Relaxed structures: KTa0.5Nb0.5O3/PbSnO3 on KTa0.5Nb0.5O3(001)

Each layer is strained to the substrate's lattice, and an alloy is one ordered cell. In a superlattice, the layers' middles were held while the interfaces relaxed.

Bulk PbSnO3, strained in its (001) plane, started from a⁻a⁻c⁺ tilts (PbSnO3), relaxed in r2SCAN:
{"group": "Pnma", "cell": {"a": 5.647, "b": 8.324, "c": 5.647}, "sites": [["O", "4c", 0.0069, 0.25, 0.0521], ["O", "8d", 0.2056, 0.0223, 0.7051], ["Pb", "4c", 0.0182, 0.75, 0.504], ["Sn", "4a", 0, 0, 0]]}
